Relaxed crystal structures

Zr15InSi16 (Cm), relaxed in r2SCAN:
{"group": "Cm", "cell": {"a": 10.632, "b": 15.173, "c": 8.807, "beta": 126.88}, "sites": [["Zr", "2a", 0, 0, 0], ["Zr", "2a", 0.1256, 0, 0.5002], ["Zr", "2a", 0.4972, 0, 0.9942], ["Zr", "4b", 0.0012, 0.2498, 0.9987], ["Zr", "4b", 0.1245, 0.2502, 0.4971], ["Zr", "4b", 0.1753, 0.1262, 0.8505], ["Zr", "4b", 0.1766, 0.376, 0.8514], ["Zr", "4b", 0.2996, 0.3752, 0.3525], ["Zr", "4b", 0.3014, 0.1241, 0.3506], ["In", "2a", 0.6198, 0, 0.5134], ["Si", "2a", 0.3033, 0, 0.1243], ["Si", "2a", 0.4399, 0, 0.6399], ["Si", "2a", 0.8102, 0, 0.1329], ["Si", "2a", 0.9528, 0, 0.6346], ["Si", "4b", 0.311, 0.2512, 0.1326], ["Si", "4b", 0.352, 0.1267, 0.718], ["Si", "4b", 0.3565, 0.3734, 0.7187], ["Si", "4b", 0.4484, 0.2491, 0.6315], ["Si", "4b", 0.4852, 0.1255, 0.2121], ["Si", "4b", 0.4896, 0.3753, 0.2177]]}

Zr15NiSi16 (Cm), relaxed in r2SCAN:
{"group": "Cm", "cell": {"a": 10.633, "b": 15.066, "c": 8.749, "beta": 126.76}, "sites": [["Zr", "2a", 0, 0, 0], ["Zr", "2a", 0.1246, 0, 0.4971], ["Zr", "2a", 0.499, 0, 0.9957], ["Zr", "4b", 0.1228, 0.2496, 0.4977], ["Zr", "4b", 0.1733, 0.3762, 0.8468], ["Zr", "4b", 0.1749, 0.1247, 0.8502], ["Zr", "4b", 0.2935, 0.1263, 0.3457], ["Zr", "4b", 0.2971, 0.3756, 0.349], ["Zr", "4b", 0.4998, 0.2491, 0.9964], ["Ni", "2a", 0.5409, 0, 0.4286], ["Si", "2a", 0.3024, 0, 0.1266], ["Si", "2a", 0.4477, 0, 0.6208], ["Si", "2a", 0.8088, 0, 0.1294], ["Si", "2a", 0.9463, 0, 0.6301], ["Si", "4b", 0.3102, 0.2499, 0.1314], ["Si", "4b", 0.3451, 0.3782, 0.7071], ["Si", "4b", 0.3519, 0.1242, 0.714], ["Si", "4b", 0.4453, 0.2509, 0.6318], ["Si", "4b", 0.4853, 0.3746, 0.2137], ["Si", "4b", 0.4881, 0.1223, 0.2233]]}

MgZr15Si16 (Cm), relaxed in r2SCAN:
{"group": "Cm", "cell": {"a": 10.635, "b": 15.1, "c": 8.815, "beta": 126.95}, "sites": [["Mg", "2a", 0, 0, 0], ["Zr", "2a", 0.1226, 0, 0.5066], ["Zr", "2a", 0.4956, 0, 0.0019], ["Zr", "2a", 0.621, 0, 0.5028], ["Zr", "4b", 0.1206, 0.2502, 0.5045], ["Zr", "4b", 0.3212, 0.1245, 0.1522], ["Zr", "4b", 0.3215, 0.3748, 0.1514], ["Zr", "4b", 0.4445, 0.3756, 0.6498], ["Zr", "4b", 0.4459, 0.1253, 0.6522], ["Zr", "4b", 0.4971, 0.2508, 0.0049], ["Si", "2a", 0.1762, 0, 0.8668], ["Si", "2a", 0.3136, 0, 0.372], ["Si", "2a", 0.6734, 0, 0.8709], ["Si", "2a", 0.8105, 0, 0.3691], ["Si", "4b", 0.1315, 0.3751, 0.2851], ["Si", "4b", 0.1341, 0.1248, 0.2874], ["Si", "4b", 0.1733, 0.2498, 0.8701], ["Si", "4b", 0.269, 0.1257, 0.7853], ["Si", "4b", 0.2686, 0.3752, 0.7866], ["Si", "4b", 0.3102, 0.2503, 0.3698]]}

Zr15WSi16 (Cm), relaxed in r2SCAN:
{"group": "Cm", "cell": {"a": 10.572, "b": 15.134, "c": 8.715, "beta": 127.12}, "sites": [["Zr", "2a", 0, 0, 0], ["Zr", "2a", 0.1247, 0, 0.5024], ["Zr", "2a", 0.4982, 0, 0.0017], ["Zr", "4b", 0.1223, 0.2502, 0.501], ["Zr", "4b", 0.3212, 0.3765, 0.1497], ["Zr", "4b", 0.3247, 0.1247, 0.1521], ["Zr", "4b", 0.4481, 0.1248, 0.6492], ["Zr", "4b", 0.4479, 0.3753, 0.6509], ["Zr", "4b", 0.4984, 0.2502, 0.0022], ["W", "2a", 0.6262, 0, 0.5039], ["Si", "2a", 0.1778, 0, 0.8689], ["Si", "2a", 0.3246, 0, 0.3742], ["Si", "2a", 0.6748, 0, 0.8637], ["Si", "2a", 0.8115, 0, 0.3719], ["Si", "4b", 0.134, 0.3773, 0.2891], ["Si", "4b", 0.1346, 0.1244, 0.2836], ["Si", "4b", 0.1762, 0.2509, 0.8683], ["Si", "4b", 0.2672, 0.3775, 0.7764], ["Si", "4b", 0.2699, 0.1256, 0.7833], ["Si", "4b", 0.312, 0.2506, 0.3688]]}

Zr15VSi16 (Cm), relaxed in r2SCAN:
{"group": "Cm", "cell": {"a": 10.579, "b": 15.121, "c": 8.732, "beta": 127.09}, "sites": [["Zr", "2a", 0, 0, 0], ["Zr", "2a", 0.1246, 0, 0.5012], ["Zr", "2a", 0.499, 0, 0.0005], ["Zr", "4b", 0.1226, 0.2496, 0.5], ["Zr", "4b", 0.3216, 0.3764, 0.1485], ["Zr", "4b", 0.3244, 0.1248, 0.1505], ["Zr", "4b", 0.4481, 0.1249, 0.6478], ["Zr", "4b", 0.4483, 0.3752, 0.6497], ["Zr", "4b", 0.4987, 0.2502, 0.0014], ["V", "2a", 0.6275, 0, 0.5037], ["Si", "2a", 0.1777, 0, 0.8682], ["Si", "2a", 0.3242, 0, 0.3725], ["Si", "2a", 0.6746, 0, 0.8617], ["Si", "2a", 0.8116, 0, 0.3709], ["Si", "4b", 0.134, 0.3779, 0.2896], ["Si", "4b", 0.1348, 0.1243, 0.2825], ["Si", "4b", 0.1766, 0.2509, 0.8671], ["Si", "4b", 0.2666, 0.3779, 0.7736], ["Si", "4b", 0.2708, 0.1254, 0.7827], ["Si", "4b", 0.3117, 0.2509, 0.367]]}

Zr15VSi16 (Cm), relaxed in PBEsol:
{"group": "Cm", "cell": {"a": 10.506, "b": 15.037, "c": 8.656, "beta": 127.15}, "sites": [["Zr", "2a", 0, 0, 0], ["Zr", "2a", 0.1254, 0, 0.5017], ["Zr", "2a", 0.4993, 0, 0.001], ["Zr", "4b", 0.1231, 0.2496, 0.5002], ["Zr", "4b", 0.3219, 0.3765, 0.1488], ["Zr", "4b", 0.3245, 0.1249, 0.1507], ["Zr", "4b", 0.4487, 0.125, 0.6482], ["Zr", "4b", 0.4492, 0.3752, 0.6502], ["Zr", "4b", 0.4988, 0.2502, 0.0017], ["V", "2a", 0.6277, 0, 0.5039], ["Si", "2a", 0.1777, 0, 0.8688], ["Si", "2a", 0.3262, 0, 0.3733], ["Si", "2a", 0.6743, 0, 0.862], ["Si", "2a", 0.8129, 0, 0.3713], ["Si", "4b", 0.1337, 0.378, 0.2901], ["Si", "4b", 0.1345, 0.1242, 0.2827], ["Si", "4b", 0.1764, 0.2509, 0.8677], ["Si", "4b", 0.2675, 0.3779, 0.7734], ["Si", "4b", 0.2719, 0.1254, 0.7829], ["Si", "4b", 0.3126, 0.251, 0.3672]]}

Zr15TiSi16 (Cm), relaxed in r2SCAN:
{"group": "Cm", "cell": {"a": 10.595, "b": 15.141, "c": 8.756, "beta": 127.11}, "sites": [["Zr", "2a", 0.0004, 0, 0.0003], ["Zr", "2a", 0.1252, 0, 0.5003], ["Zr", "2a", 0.5, 0, 0], ["Zr", "4b", 0.1242, 0.2496, 0.4998], ["Zr", "4b", 0.3231, 0.3758, 0.1478], ["Zr", "4b", 0.3248, 0.1249, 0.1493], ["Zr", "4b", 0.4492, 0.1249, 0.6473], ["Zr", "4b", 0.4491, 0.3753, 0.6486], ["Zr", "4b", 0.4996, 0.2501, 0.0007], ["Ti", "2a", 0.6265, 0, 0.5015], ["Si", "2a", 0.178, 0, 0.8673], ["Si", "2a", 0.3206, 0, 0.3695], ["Si", "2a", 0.6761, 0, 0.8628], ["Si", "2a", 0.8127, 0, 0.3685], ["Si", "4b", 0.1345, 0.377, 0.2865], ["Si", "4b", 0.1355, 0.1246, 0.2821], ["Si", "4b", 0.1772, 0.2505, 0.8665], ["Si", "4b", 0.2692, 0.3768, 0.7762], ["Si", "4b", 0.272, 0.1252, 0.782], ["Si", "4b", 0.313, 0.2507, 0.3662]]}

ScZr15Si16 (Cm), relaxed in r2SCAN:
{"group": "Cm", "cell": {"a": 10.636, "b": 15.141, "c": 8.807, "beta": 127.12}, "sites": [["Sc", "2a", 0, 0, 0], ["Zr", "2a", 0.1249, 0, 0.501], ["Zr", "2a", 0.4989, 0, 0.9992], ["Zr", "2a", 0.6239, 0, 0.4996], ["Zr", "4b", 0.1241, 0.2501, 0.5002], ["Zr", "4b", 0.3233, 0.3747, 0.1481], ["Zr", "4b", 0.3236, 0.125, 0.148], ["Zr", "4b", 0.4483, 0.1251, 0.6478], ["Zr", "4b", 0.448, 0.3749, 0.6465], ["Zr", "4b", 0.4994, 0.25, 0.0002], ["Si", "2a", 0.1764, 0, 0.8655], ["Si", "2a", 0.3136, 0, 0.366], ["Si", "2a", 0.6769, 0, 0.8667], ["Si", "2a", 0.8134, 0, 0.3659], ["Si", "4b", 0.1344, 0.1248, 0.2815], ["Si", "4b", 0.1342, 0.375, 0.2817], ["Si", "4b", 0.1764, 0.2502, 0.8659], ["Si", "4b", 0.2713, 0.1251, 0.7816], ["Si", "4b", 0.2724, 0.3755, 0.7826], ["Si", "4b", 0.3132, 0.2499, 0.3661]]}

YZr15Si16 (Cm), relaxed in r2SCAN:
{"group": "Cm", "cell": {"a": 10.681, "b": 15.183, "c": 8.836, "beta": 127.02}, "sites": [["Y", "2a", 0, 0, 0], ["Zr", "2a", 0.1256, 0, 0.5025], ["Zr", "2a", 0.499, 0, 0.0005], ["Zr", "2a", 0.6241, 0, 0.501], ["Zr", "4b", 0.123, 0.2501, 0.5009], ["Zr", "4b", 0.3225, 0.3742, 0.149], ["Zr", "4b", 0.3253, 0.1251, 0.1507], ["Zr", "4b", 0.448, 0.1259, 0.6497], ["Zr", "4b", 0.4476, 0.3747, 0.6459], ["Zr", "4b", 0.499, 0.25, 0.0019], ["Si", "2a", 0.1803, 0, 0.8639], ["Si", "2a", 0.3169, 0, 0.3716], ["Si", "2a", 0.6732, 0, 0.8661], ["Si", "2a", 0.8137, 0, 0.3666], ["Si", "4b", 0.1343, 0.3753, 0.283], ["Si", "4b", 0.1372, 0.1266, 0.2878], ["Si", "4b", 0.1754, 0.2493, 0.8675], ["Si", "4b", 0.2676, 0.3734, 0.7798], ["Si", "4b", 0.2718, 0.1255, 0.7824], ["Si", "4b", 0.3134, 0.2504, 0.3677]]}
